Relaxed crystal structures

Gd2NF3 (Ibam), relaxed in r2SCAN:
{"group": "Ibam", "cell": {"a": 5.804, "b": 10.983, "c": 5.824}, "sites": [["Gd", "8j", 0.2259, 0.1003, 0], ["N", "4a", 0, 0, 0.25], ["F", "4b", 0.5, 0, 0.25], ["F", "8j", 0.0851, 0.2884, 0]]}

MnS (Ibam), relaxed in r2SCAN:
{"group": "Ibam", "cell": {"a": 7.237, "b": 10.125, "c": 7.174}, "sites": [["Mn", "4a", 0, 0, 0.25], ["Mn", "8j", 0.4074, 0.1435, 0], ["S", "4b", 0.5, 0, 0.25], ["S", "8j", 0.08, 0.158, 0]]}

Mn2CrS3 (Ibam), relaxed in r2SCAN:
{"group": "Ibam", "cell": {"a": 6.456, "b": 10.348, "c": 7.187}, "sites": [["Cr", "4a", 0, 0, 0.25], ["Mn", "8j", 0.3635, 0.1296, 0], ["S", "4b", 0.5, 0, 0.25], ["S", "8j", -0.0003, 0.1548, 0]]}

MnO (C2/c), relaxed in r2SCAN:
{"group": "C2/c", "cell": {"a": 9.697, "b": 6.193, "c": 5.666, "beta": 118.99}, "sites": [["Mn", "4e", 0, 0.0755, 0.25], ["Mn", "8f", 0.1647, 0.4189, 0.0783], ["O", "4e", 0, 0.4088, 0.25], ["O", "8f", 0.1677, 0.0834, 0.084]]}

Mn2CrTe3 (Ibam), relaxed in r2SCAN:
{"group": "Ibam", "cell": {"a": 7.267, "b": 11.653, "c": 8.208}, "sites": [["Cr", "4a", 0, 0, 0.25], ["Mn", "8j", 0.3479, 0.1237, 0], ["Te", "4b", 0.5, 0, 0.25], ["Te", "8j", -0.0178, 0.1563, 0]]}

Mn2CrTeS2 (Ibam), relaxed in r2SCAN:
{"group": "Ibam", "cell": {"a": 6.758, "b": 10.656, "c": 7.555}, "sites": [["Cr", "4a", 0, 0, 0.25], ["Mn", "8j", 0.3336, 0.1504, 0], ["Te", "4b", 0.5, 0, 0.25], ["S", "8j", -0.0139, 0.1477, 0]]}

Mn3TeS2 (Ibam), relaxed in r2SCAN:
{"group": "Ibam", "cell": {"a": 6.45, "b": 11.005, "c": 7.799}, "sites": [["Mn", "4a", 0, 0, 0.25], ["Mn", "8j", 0.3481, 0.1532, 0], ["Te", "4b", 0.5, 0, 0.25], ["S", "8j", -0.0143, 0.1483, 0]]}

CuMn2S3 (Ibam), relaxed in r2SCAN:
{"group": "Ibam", "cell": {"a": 7.112, "b": 9.881, "c": 6.988}, "sites": [["Cu", "4a", 0, 0, 0.25], ["Mn", "8j", 0.3756, 0.1387, 0], ["S", "4b", 0.5, 0, 0.25], ["S", "8j", 0.0455, 0.1518, 0]]}

Mn2AuS3 (Ibam), relaxed in r2SCAN:
{"group": "Ibam", "cell": {"a": 7.105, "b": 9.971, "c": 7.317}, "sites": [["Au", "4a", 0, 0, 0.25], ["Mn", "8j", 0.375, 0.1306, 0], ["S", "4b", 0.5, 0, 0.25], ["S", "8j", 0.0407, 0.1633, 0]]}

Mn2FeO3 (Ibam), relaxed in r2SCAN:
{"group": "Ibam", "cell": {"a": 6.518, "b": 8.157, "c": 5.843}, "sites": [["Fe", "4a", 0, 0, 0.25], ["Mn", "8j", 0.3825, 0.1478, 0], ["O", "4b", 0.5, 0, 0.25], ["O", "8j", 0.0689, 0.1559, 0]]}

Mn2FeO3 (Ibam), relaxed in HSE06:
{"group": "Ibam", "cell": {"a": 6.48, "b": 8.352, "c": 5.901}, "sites": [["Fe", "4a", 0, 0, 0.25], ["Mn", "8j", 0.3896, 0.1487, 0], ["O", "4b", 0.5, 0, 0.25], ["O", "8j", 0.0717, 0.1531, 0]]}

Mn3O2S (C2/m), relaxed in r2SCAN:
{"group": "C2/m", "cell": {"a": 10.634, "b": 6.686, "c": 5.819, "beta": 120.17}, "sites": [["Mn", "4g", 0, 0.2463, 0], ["Mn", "4i", 0.1661, 0, 0.7814], ["Mn", "4i", 0.3156, 0, 0.4561], ["O", "4i", 0.1454, 0, 0.1019], ["O", "4i", 0.3576, 0, 0.8249], ["S", "4h", 0, 0.2558, 0.5]]}

Mn3O2Se (C2/c), relaxed in r2SCAN:
{"group": "C2/c", "cell": {"a": 8.908, "b": 9.369, "c": 5.882, "beta": 129.99}, "sites": [["Mn", "4e", 0, 0.2407, 0.25], ["Mn", "8f", 0.2255, 0.4353, 0.1227], ["O", "8f", 0.2399, 0.3917, 0.4599], ["Se", "4e", 0, 0.7649, 0.25]]}

Mn3O2Te (Ibam), relaxed in r2SCAN:
{"group": "Ibam", "cell": {"a": 6.147, "b": 9.367, "c": 7.049}, "sites": [["Mn", "4a", 0, 0, 0.25], ["Mn", "8j", 0.3218, 0.2014, 0], ["Te", "4b", 0.5, 0, 0.25], ["O", "8j", 0.02, 0.1401, 0]]}
